Relaxed structures: GaP/GaAs on GaAs0.8125P0.1875(001)

Each layer is strained to the substrate's lattice, and an alloy is one quasirandom cell.

A superlattice of the two layers (As6Ga12P6), relaxed in r2SCAN:
24
Lattice="3.9676 0 0 0 3.9676 0 0 0 32.8753" pbc="T T T"
Ga 0 0 0.679
P 1.984 0 1.999
Ga 1.984 1.984 3.32
P 0 1.984 4.638
Ga 0 0 5.958
P 1.984 0 7.277
Ga 1.984 1.984 8.596
P 0 1.984 9.915
Ga 0 0 11.234
P 1.984 0 12.553
Ga 1.984 1.984 13.873
P 0 1.984 15.195
Ga 0 0 16.514
As 1.984 0 17.935
Ga 1.984 1.984 19.353
As 0 1.984 20.774
Ga 0 0 22.195
As 1.984 0 23.615
Ga 1.984 1.984 25.036
As 0 1.984 26.456
Ga 0 0 27.876
As 1.984 0 29.296
Ga 1.984 1.984 30.717
As 0 1.984 32.134
